Relaxed structures from a DFT study of S on Al's site at the 1/2⟨110⟩ edge dislocation in Al (Fm-3m)

They can include metastable forms and reference structures, such as a clean host or a free molecule. Learned potentials proposed many of the starting structures, and made any amorphous part.

The defect in the dipole's cell (Al743S), relaxed in PBEsol with the first 498 atoms held:
744
Lattice="44.2214 0 0 0.0733 27.8419 2.4589 0 0 9.8355" pbc="T T T"
Al 5.705 1.381 0.748
Al 17.616 1.38 0.744
Al 8.663 1.494 0.717
Al 11.652 1.538 0.703
Al 14.649 1.497 0.713
Al 29.39 0.795 0.841
Al 26.454 0.918 0.82
Al 23.516 1.069 0.798
Al 2.763 1.239 0.775
Al 20.571 1.227 0.774
Al 29.549 7.71 0.784
Al 32.38 7.662 0.786
Al 35.214 7.672 0.785
Al 38.047 7.735 0.78
Al 26.724 7.805 0.781
Al 40.875 7.838 0.775
Al 23.913 7.932 0.781
Al 43.688 7.966 0.775
Al 2.254 8.104 0.787
Al 21.132 8.079 0.795
Al 18.395 8.247 0.841
Al 4.997 8.258 0.827
Al 7.69 8.405 0.917
Al 15.707 8.394 0.939
Al 10.361 8.413 1.019
Al 13.035 8.398 1.031
Al 7.086 3.719 1.524
Al 16.238 3.718 1.517
Al 10.112 3.793 1.476
Al 13.195 3.79 1.47
Al 33.798 3.027 1.644
Al 27.994 3.139 1.628
Al 30.898 3.052 1.641
Al 25.085 3.265 1.61
Al 42.499 3.298 1.605
Al 1.188 3.435 1.587
Al 22.164 3.411 1.589
Al 4.118 3.578 1.564
Al 19.221 3.568 1.561
Al 30.992 10.008 1.591
Al 28.193 10.083 1.593
Al 25.406 10.202 1.598
Al 0.751 10.38 1.605
Al 22.637 10.352 1.61
Al 3.505 10.539 1.625
Al 19.889 10.521 1.634
Al 25.61 17.272 1.602
Al 22.864 17.443 1.628
Al 20.097 17.596 1.641
Al 6.101 17.719 1.649
Al 17.312 17.719 1.646
Al 8.904 17.8 1.65
Al 11.71 17.828 1.65
Al 14.514 17.8 1.649
Al 6.241 10.697 1.658
Al 17.155 10.689 1.668
Al 8.977 10.79 1.696
Al 11.7 10.8 1.716
Al 14.421 10.78 1.704
Al 11.655 6.036 2.095
Al 8.524 6.027 2.199
Al 14.783 6.018 2.173
Al 5.454 5.922 2.335
Al 17.883 5.912 2.322
Al 32.364 5.342 2.441
Al 29.497 5.393 2.436
Al 35.23 5.352 2.439
Al 38.097 5.42 2.431
Al 26.625 5.492 2.425
Al 40.967 5.527 2.42
Al 23.745 5.62 2.411
Al 43.842 5.652 2.407
Al 2.512 5.784 2.388
Al 20.845 5.761 2.386
Al 26.855 12.482 2.41
Al 24.095 12.63 2.425
Al 21.346 12.799 2.448
Al 24.37 19.717 2.442
Al 22.008 26.727 2.445
Al 4.394 26.88 2.424
Al 19.069 26.879 2.423
Al 7.321 27.003 2.404
Al 16.133 27.007 2.401
Al 4.802 12.976 2.467
Al 18.598 12.964 2.473
Al 7.563 13.094 2.491
Al 10.326 13.146 2.512
Al 13.083 13.143 2.515
Al 15.841 13.085 2.497
Al 21.592 19.866 2.459
Al 18.784 19.995 2.46
Al 7.463 20.091 2.46
Al 10.297 20.148 2.455
Al 13.13 20.15 2.454
Al 15.961 20.096 2.456
Al 27.911 26.417 2.5
Al 24.955 26.569 2.469
Al 22.045 1.147 3.245
Al 1.297 1.166 3.244
Al 4.233 1.311 3.221
Al 19.095 1.305 3.219
Al 7.181 1.444 3.191
Al 16.135 1.446 3.186
Al 10.153 1.526 3.166
Al 13.155 1.528 3.164
Al 30.964 7.679 3.245
Al 33.797 7.66 3.245
Al 36.631 7.697 3.241
Al 28.135 7.753 3.241
Al 39.463 7.782 3.236
Al 25.316 7.866 3.239
Al 42.284 7.9 3.233
Al 0.865 8.034 3.237
Al 22.517 8.003 3.244
Al 25.527 14.91 3.235
Al 27.922 0.852 3.29
Al 24.986 0.992 3.268
Al 3.632 8.179 3.261
Al 19.757 8.16 3.271
Al 6.349 8.34 3.325
Al 17.047 8.333 3.343
Al 22.78 15.08 3.26
Al 20.027 15.244 3.281
Al 6.145 15.385 3.292
Al 17.263 15.379 3.293
Al 8.927 15.467 3.3
Al 11.709 15.494 3.305
Al 14.488 15.464 3.302
Al 26.151 21.96 3.344
Al 23.22 22.108 3.301
Al 20.329 22.245 3.282
Al 5.983 22.359 3.272
Al 8.851 22.444 3.263
Al 14.583 22.448 3.261
Al 17.453 22.364 3.269
Al 11.717 22.477 3.258
Al 9.027 8.428 3.433
Al 11.697 8.394 3.499
Al 14.37 8.41 3.452
Al 11.652 3.796 3.923
Al 2.65 3.506 4.036
Al 20.697 3.488 4.035
Al 17.735 3.647 4
Al 5.596 3.651 4.005
Al 8.59 3.769 3.958
Al 14.726 3.768 3.95
Al 32.394 9.991 4.05
Al 26.977 17.185 4.044
Al 32.348 3.03 4.102
Al 35.247 3.042 4.1
Al 29.447 3.089 4.094
Al 26.541 3.199 4.078
Al 41.047 3.233 4.072
Al 23.627 3.337 4.059
Al 43.952 3.366 4.055
Al 29.592 10.04 4.051
Al 26.798 10.138 4.054
Al 24.019 10.274 4.062
Al 21.261 10.434 4.079
Al 2.13 10.458 4.072
Al 4.874 10.62 4.099
Al 18.521 10.609 4.109
Al 15.787 10.747 4.146
Al 7.609 10.757 4.136
Al 24.239 17.359 4.075
Al 21.483 17.522 4.095
Al 18.706 17.662 4.103
Al 7.502 17.765 4.108
Al 10.307 17.821 4.109
Al 13.113 17.821 4.108
Al 15.914 17.766 4.107
Al 24.828 24.307 4.126
Al 21.895 24.46 4.102
Al 4.472 24.598 4.084
Al 18.979 24.6 4.082
Al 7.372 24.71 4.068
Al 16.072 24.715 4.065
Al 10.271 24.779 4.057
Al 13.17 24.782 4.056
Al 10.341 10.801 4.169
Al 13.059 10.794 4.173
Al 10.096 6.039 4.586
Al 13.213 6.032 4.57
Al 6.968 5.985 4.738
Al 16.353 5.978 4.715
Al 19.376 5.836 4.822
Al 3.973 5.853 4.828
Al 11.724 27.094 4.846
Al 33.797 5.339 4.899
Al 28.062 5.438 4.89
Al 30.931 5.361 4.898
Al 36.663 5.38 4.894
Al 39.532 5.47 4.885
Al 25.187 5.554 4.878
Al 42.403 5.588 4.873
Al 1.063 5.718 4.858
Al 22.299 5.689 4.859
Al 28.239 12.423 4.863
Al 25.473 12.552 4.875
Al 22.72 12.714 4.894
Al 3.424 12.899 4.914
Al 19.973 12.884 4.919
Al 6.181 13.042 4.938
Al 17.221 13.032 4.944
Al 25.742 19.634 4.881
Al 22.986 19.793 4.912
Al 20.191 19.933 4.919
Al 6.047 20.046 4.921
Al 17.374 20.05 4.917
Al 8.88 20.126 4.916
Al 14.546 20.129 4.914
Al 11.713 20.156 4.913
Al 26.432 26.49 4.943
Al 23.481 26.648 4.915
Al 2.931 26.811 4.892
Al 20.538 26.804 4.893
Al 5.857 26.946 4.872
Al 17.601 26.947 4.871
Al 8.787 27.05 4.854
Al 14.664 27.054 4.852
Al 8.945 13.128 4.961
Al 14.462 13.121 4.967
Al 11.705 13.151 4.976
Al 8.663 1.494 5.635
Al 11.652 1.538 5.621
Al 14.649 1.497 5.631
Al 26.454 0.919 5.738
Al 23.516 1.069 5.716
Al 2.763 1.239 5.692
Al 20.571 1.227 5.692
Al 5.705 1.381 5.666
Al 17.616 1.38 5.662
Al 29.549 7.71 5.702
Al 32.38 7.662 5.704
Al 35.214 7.672 5.702
Al 38.047 7.735 5.698
Al 26.724 7.805 5.698
Al 40.875 7.838 5.693
Al 23.913 7.932 5.698
Al 43.688 7.966 5.693
Al 2.254 8.104 5.704
Al 21.132 8.079 5.712
Al 4.997 8.258 5.745
Al 26.903 14.833 5.681
Al 24.154 14.994 5.707
Al 21.405 15.164 5.73
Al 4.758 15.325 5.746
Al 18.647 15.317 5.747
Al 21.772 22.178 5.749
Al 18.89 22.308 5.734
Al 7.418 22.407 5.726
Al 16.018 22.412 5.723
Al 10.284 22.468 5.719
Al 13.15 22.47 5.718
Al 29.39 0.795 5.759
Al 18.395 8.247 5.759
Al 7.69 8.405 5.835
Al 7.536 15.433 5.756
Al 15.876 15.428 5.757
Al 10.318 15.488 5.762
Al 13.099 15.486 5.763
Al 24.678 22.036 5.776
Al 10.361 8.413 5.937
Al 13.035 8.397 5.948
Al 15.707 8.394 5.856
Al 7.086 3.719 6.442
Al 16.238 3.718 6.435
Al 10.112 3.792 6.393
Al 13.195 3.789 6.388
Al 27.994 3.139 6.546
Al 25.085 3.265 6.528
Al 42.499 3.298 6.522
Al 1.188 3.435 6.505
Al 22.164 3.411 6.507
Al 4.118 3.578 6.481
Al 19.221 3.568 6.479
Al 30.992 10.008 6.509
Al 28.193 10.083 6.511
Al 25.406 10.202 6.516
Al 0.751 10.38 6.522
Al 22.637 10.352 6.528
Al 3.505 10.539 6.543
Al 25.61 17.272 6.52
Al 22.864 17.443 6.545
Al 20.435 24.532 6.55
Al 5.922 24.658 6.534
Al 17.525 24.662 6.532
Al 8.822 24.752 6.52
Al 11.72 24.79 6.514
Al 14.621 24.756 6.518
Al 33.798 3.027 6.561
Al 30.898 3.052 6.558
Al 19.889 10.521 6.552
Al 6.241 10.697 6.576
Al 17.155 10.689 6.586
Al 8.977 10.79 6.614
Al 11.7 10.8 6.634
Al 14.421 10.78 6.622
Al 20.097 17.596 6.559
Al 6.101 17.719 6.567
Al 17.312 17.719 6.564
Al 8.904 17.8 6.567
Al 11.71 17.828 6.567
Al 14.514 17.8 6.566
Al 26.307 24.227 6.601
Al 23.359 24.385 6.572
Al 11.655 6.036 7.013
Al 8.525 6.027 7.116
Al 14.782 6.018 7.09
Al 17.883 5.912 7.24
Al 38.097 5.42 7.349
Al 26.625 5.492 7.343
Al 40.967 5.527 7.338
Al 23.745 5.62 7.328
Al 43.842 5.652 7.325
Al 2.512 5.784 7.306
Al 20.845 5.761 7.304
Al 5.454 5.922 7.253
Al 26.855 12.481 7.327
Al 24.095 12.63 7.343
Al 4.394 26.88 7.342
Al 19.069 26.879 7.341
Al 7.321 27.003 7.321
Al 16.133 27.007 7.319
Al 10.255 27.081 7.307
Al 13.195 27.084 7.307
Al 32.364 5.342 7.358
Al 29.497 5.393 7.354
Al 35.23 5.352 7.356
Al 21.346 12.799 7.365
Al 4.802 12.976 7.385
Al 18.598 12.964 7.391
Al 7.563 13.094 7.408
Al 10.326 13.146 7.43
Al 13.083 13.143 7.433
Al 15.841 13.085 7.415
Al 24.37 19.717 7.36
Al 21.592 19.866 7.376
Al 18.784 19.995 7.377
Al 7.463 20.091 7.377
Al 10.297 20.148 7.373
Al 13.13 20.15 7.372
Al 15.961 20.096 7.374
Al 27.911 26.417 7.418
Al 24.955 26.569 7.387
Al 22.008 26.727 7.363
Al 4.233 1.311 8.139
Al 19.095 1.305 8.136
Al 7.181 1.444 8.108
Al 16.135 1.446 8.104
Al 10.153 1.526 8.083
Al 13.154 1.528 8.081
Al 27.922 0.852 8.207
Al 24.986 0.992 8.185
Al 22.045 1.147 8.163
Al 1.297 1.166 8.161
Al 30.964 7.68 8.162
Al 33.797 7.66 8.162
Al 36.631 7.697 8.159
Al 28.135 7.753 8.158
Al 39.463 7.782 8.153
Al 25.316 7.866 8.156
Al 42.284 7.9 8.15
Al 0.865 8.034 8.155
Al 22.518 8.003 8.161
Al 3.632 8.179 8.178
Al 19.757 8.159 8.188
Al 6.349 8.34 8.242
Al 25.527 14.91 8.153
Al 22.78 15.08 8.178
Al 20.027 15.244 8.198
Al 6.145 15.385 8.21
Al 17.263 15.379 8.211
Al 8.927 15.467 8.218
Al 11.709 15.494 8.223
Al 14.488 15.464 8.22
Al 23.22 22.108 8.219
Al 20.329 22.245 8.2
Al 5.983 22.359 8.19
Al 8.851 22.444 8.18
Al 14.583 22.448 8.178
Al 17.453 22.364 8.187
Al 11.717 22.477 8.176
Al 17.047 8.334 8.26
Al 26.151 21.96 8.262
Al 9.026 8.428 8.35
Al 11.697 8.394 8.416
Al 14.37 8.41 8.369
Al 11.652 3.796 8.841
Al 17.735 3.647 8.917
Al 5.597 3.651 8.922
Al 8.59 3.769 8.875
Al 14.726 3.768 8.867
Al 32.348 3.03 9.02
Al 35.247 3.042 9.017
Al 29.447 3.089 9.011
Al 26.541 3.199 8.996
Al 41.047 3.233 8.989
Al 23.627 3.337 8.976
Al 43.952 3.366 8.972
Al 2.649 3.506 8.953
Al 20.697 3.488 8.953
Al 29.592 10.04 8.968
Al 32.394 9.991 8.967
Al 26.798 10.138 8.971
Al 24.019 10.274 8.979
Al 21.261 10.434 8.996
Al 2.13 10.458 8.99
Al 4.874 10.62 9.017
Al 18.522 10.609 9.026
Al 26.977 17.185 8.961
Al 24.239 17.359 8.993
Al 21.483 17.522 9.012
Al 18.706 17.662 9.021
Al 7.502 17.765 9.025
Al 10.307 17.821 9.026
Al 13.113 17.821 9.025
Al 15.914 17.766 9.024
Al 24.828 24.307 9.044
Al 21.895 24.46 9.019
Al 4.472 24.598 9.001
Al 18.979 24.6 8.999
Al 7.372 24.71 8.985
Al 16.072 24.715 8.983
Al 10.271 24.779 8.975
Al 13.17 24.782 8.974
Al 15.787 10.747 9.063
Al 7.609 10.757 9.053
Al 10.341 10.801 9.086
Al 13.059 10.794 9.09
Al 10.095 6.039 9.503
Al 13.213 6.032 9.488
Al 16.352 5.978 9.631
Al 19.376 5.836 9.739
Al 3.973 5.853 9.745
Al 6.968 5.985 9.654
Al 33.797 5.339 9.816
Al 28.062 5.438 9.807
Al 30.931 5.361 9.815
Al 36.663 5.38 9.811
Al 39.532 5.47 9.802
Al 25.187 5.554 9.795
Al 42.403 5.588 9.79
Al 1.063 5.718 9.775
Al 22.299 5.689 9.777
Al 28.239 12.423 9.78
Al 25.473 12.552 9.792
Al 22.72 12.714 9.812
Al 3.424 12.899 9.832
Al 19.973 12.884 9.837
Al 25.742 19.634 9.798
Al 22.986 19.793 9.829
Al 20.191 19.933 9.836
Al 6.047 20.046 9.838
Al 17.374 20.05 9.834
Al 8.88 20.126 9.833
Al 14.546 20.129 9.831
Al 11.713 20.156 9.83
Al 23.481 26.648 9.833
Al 2.931 26.811 9.81
Al 20.538 26.804 9.81
Al 5.857 26.946 9.79
Al 17.601 26.948 9.788
Al 8.787 27.05 9.771
Al 11.724 27.094 9.764
Al 14.664 27.054 9.77
Al 6.181 13.042 9.855
Al 17.221 13.032 9.861
Al 8.945 13.128 9.878
Al 14.462 13.122 9.884
Al 11.705 13.151 9.893
Al 26.432 26.49 9.86
Al 26.903 14.833 10.599
Al 24.154 14.994 10.624
Al 21.405 15.164 10.648
Al 7.418 22.407 10.643
Al 16.018 22.412 10.64
Al 10.284 22.468 10.636
Al 13.15 22.47 10.635
Al 4.758 15.325 10.664
Al 18.647 15.317 10.664
Al 7.536 15.433 10.673
Al 15.876 15.428 10.674
Al 10.318 15.488 10.68
Al 13.099 15.486 10.681
Al 24.677 22.036 10.693
Al 21.772 22.178 10.667
Al 18.89 22.308 10.651
Al 17.525 24.662 11.449
Al 8.822 24.751 11.437
Al 11.72 24.79 11.431
Al 14.621 24.756 11.435
Al 26.307 24.227 11.519
Al 23.359 24.385 11.489
Al 20.435 24.532 11.468
Al 5.922 24.658 11.452
Al 10.255 27.081 12.225
Al 13.195 27.084 12.224
Al 35.266 0.745 0.848
Al 38.195 0.831 0.835
Al 41.124 0.951 0.815
Al 44.053 1.092 0.794
Al 32.324 0.732 0.852
Al 31.091 17.034 1.535
Al 33.813 17.021 1.522
Al 36.697 3.077 1.637
Al 39.595 3.171 1.622
Al 33.795 9.986 1.592
Al 36.6 10.019 1.59
Al 39.406 10.103 1.591
Al 42.199 10.228 1.595
Al 28.35 17.113 1.567
Al 36.551 17.06 1.552
Al 39.258 17.101 1.585
Al 42.011 17.277 1.611
Al 0.535 17.451 1.637
Al 3.308 17.6 1.647
Al 32.51 19.414 2.205
Al 35.235 19.441 2.2
Al 29.81 19.413 2.29
Al 32.407 12.331 2.395
Al 35.184 12.331 2.395
Al 29.629 12.379 2.399
Al 37.967 12.377 2.405
Al 40.75 12.497 2.412
Al 43.514 12.654 2.428
Al 2.049 12.818 2.445
Al 27.111 19.546 2.392
Al 40.486 19.525 2.405
Al 1.464 26.737 2.444
Al 43.243 19.724 2.456
Al 1.814 19.868 2.467
Al 4.632 19.993 2.465
Al 30.871 26.315 2.53
Al 33.868 26.286 2.533
Al 36.853 26.334 2.513
Al 39.803 26.455 2.482
Al 42.752 26.59 2.465
S 38.029 19.769 2.842
Al 31.043 14.69 3.189
Al 33.802 14.674 3.185
Al 36.553 14.678 3.198
Al 39.327 14.746 3.225
Al 28.282 14.77 3.21
Al 42.078 14.928 3.246
Al 33.794 0.73 3.311
Al 30.854 0.756 3.307
Al 36.732 0.781 3.304
Al 39.661 0.886 3.285
Al 42.593 1.026 3.266
Al 0.612 15.096 3.265
Al 3.374 15.253 3.282
Al 41.501 21.958 3.325
Al 0.22 22.111 3.302
Al 3.107 22.243 3.284
Al 29.181 21.822 3.452
Al 38.551 21.984 3.47
Al 32.314 21.781 3.582
Al 35.359 21.802 3.581
Al 35.199 9.997 4.049
Al 32.46 17.025 3.978
Al 35.192 17.046 3.973
Al 37.905 17.002 4.031
Al 29.719 17.059 4.006
Al 38.147 3.12 4.086
Al 38.004 10.057 4.051
Al 40.804 10.163 4.051
Al 43.589 10.303 4.057
Al 40.625 17.198 4.063
Al 43.369 17.376 4.086
Al 1.917 17.529 4.101
Al 4.703 17.664 4.106
Al 42.863 24.319 4.12
Al 1.565 24.465 4.103
Al 30.796 24.041 4.21
Al 33.852 24.039 4.237
Al 27.791 24.149 4.162
Al 36.887 24.082 4.201
Al 39.95 24.232 4.168
Al 33.822 19.429 4.646
Al 31.138 19.4 4.694
Al 36.485 19.389 4.779
Al 28.455 19.462 4.803
Al 31.016 12.346 4.855
Al 33.795 12.322 4.854
Al 36.578 12.354 4.862
Al 39.358 12.435 4.873
Al 42.131 12.572 4.878
Al 0.67 12.737 4.893
Al 41.87 19.652 4.897
Al 0.421 19.8 4.923
Al 3.222 19.933 4.924
Al 41.296 26.534 4.941
Al 44.219 26.663 4.912
Al 39.207 19.424 4.965
Al 32.361 26.294 4.994
Al 35.355 26.312 4.992
Al 29.387 26.357 4.975
Al 38.329 26.396 4.966
Al 32.424 14.674 5.639
Al 35.18 14.673 5.645
Al 41.124 0.951 5.732
Al 44.053 1.092 5.714
Al 29.662 14.72 5.658
Al 37.94 14.716 5.674
Al 40.7 14.842 5.694
Al 43.452 15.019 5.714
Al 1.989 15.18 5.733
Al 4.544 22.304 5.736
Al 32.326 0.731 5.77
Al 35.267 0.741 5.766
Al 38.197 0.823 5.751
Al 27.644 21.882 5.844
Al 40.051 21.898 5.825
Al 42.983 22.042 5.764
Al 1.669 22.181 5.752
Al 37.001 21.812 5.948
Al 30.749 21.786 5.988
Al 33.85 21.775 6.068
Al 31.086 17.029 6.45
Al 33.811 17.017 6.434
Al 39.594 3.171 6.538
Al 33.797 9.988 6.508
Al 36.6 10.02 6.51
Al 39.406 10.104 6.511
Al 42.2 10.23 6.512
Al 36.531 17.017 6.473
Al 28.348 17.109 6.485
Al 39.261 17.094 6.528
Al 41.992 17.299 6.537
Al 36.697 3.072 6.553
Al 0.527 17.456 6.552
Al 3.306 17.6 6.563
Al 29.287 24.081 6.645
Al 38.429 24.115 6.63
Al 41.398 24.251 6.603
Al 0.104 24.394 6.57
Al 3.02 24.535 6.552
Al 32.324 24.028 6.682
Al 35.402 24.029 6.677
Al 32.463 19.411 7.12
Al 29.793 19.41 7.21
Al 35.13 19.395 7.162
Al 32.404 12.326 7.311
Al 35.186 12.331 7.313
Al 29.626 12.376 7.317
Al 37.968 12.379 7.326
Al 40.747 12.499 7.332
Al 43.513 12.654 7.34
Al 37.803 19.412 7.257
Al 27.104 19.545 7.307
Al 2.048 12.817 7.361
Al 40.507 19.569 7.405
Al 43.25 19.727 7.375
Al 1.817 19.868 7.384
Al 4.632 19.992 7.382
Al 30.871 26.314 7.445
Al 36.853 26.331 7.436
Al 39.812 26.449 7.409
Al 42.754 26.592 7.386
Al 1.463 26.736 7.36
Al 33.865 26.285 7.453
Al 31.041 14.686 8.108
Al 33.797 14.659 8.101
Al 36.558 14.681 8.115
Al 28.281 14.769 8.129
Al 39.322 14.764 8.144
Al 33.797 0.724 8.228
Al 30.854 0.756 8.225
Al 36.731 0.778 8.217
Al 39.661 0.886 8.198
Al 42.589 1.02 8.18
Al 42.077 14.927 8.165
Al 0.61 15.094 8.183
Al 3.373 15.255 8.198
Al 0.226 22.114 8.217
Al 3.111 22.244 8.203
Al 38.546 21.835 8.334
Al 41.539 21.979 8.257
Al 29.182 21.822 8.373
Al 32.297 21.781 8.501
Al 35.396 21.789 8.468
Al 32.442 17.012 8.897
Al 35.16 17 8.906
Al 29.715 17.057 8.926
Al 38.146 3.119 9.006
Al 35.198 9.996 8.967
Al 38.004 10.056 8.969
Al 40.804 10.161 8.969
Al 43.588 10.304 8.975
Al 37.895 17.059 8.955
Al 40.633 17.191 8.981
Al 43.381 17.368 9.002
Al 1.919 17.529 9.018
Al 4.703 17.663 9.025
Al 42.864 24.324 9.047
Al 1.564 24.466 9.021
Al 30.795 24.044 9.126
Al 33.849 24.033 9.141
Al 27.79 24.149 9.08
Al 36.92 24.05 9.114
Al 39.904 24.174 9.074
Al 31.13 19.4 9.622
Al 33.792 19.416 9.576
Al 36.462 19.375 9.64
Al 28.451 19.462 9.724
Al 31.015 12.344 9.774
Al 33.797 12.324 9.771
Al 36.575 12.349 9.778
Al 39.359 12.435 9.788
Al 42.132 12.573 9.794
Al 0.671 12.733 9.811
Al 39.12 19.471 9.806
Al 41.874 19.641 9.83
Al 0.417 19.799 9.837
Al 3.223 19.933 9.844
Al 44.221 26.664 9.832
Al 32.36 26.293 9.912
Al 35.365 26.296 9.902
Al 29.386 26.358 9.893
Al 38.332 26.385 9.878
Al 41.279 26.516 9.853
Al 29.663 14.722 10.575
Al 32.427 14.673 10.562
Al 35.185 14.681 10.57
Al 37.936 14.713 10.582
Al 40.7 14.85 10.615
Al 43.457 15.007 10.634
Al 1.992 15.177 10.651
Al 40.05 21.903 10.743
Al 42.992 22.042 10.695
Al 1.667 22.179 10.668
Al 4.546 22.304 10.655
Al 36.954 21.78 10.85
Al 27.646 21.883 10.761
Al 30.757 21.792 10.912
Al 33.84 21.793 10.954
Al 38.406 24.098 11.545
Al 41.386 24.25 11.514
Al 0.101 24.393 11.49
Al 3.017 24.533 11.469
Al 32.322 24.036 11.605
Al 35.387 24.033 11.585
Al 29.289 24.082 11.561
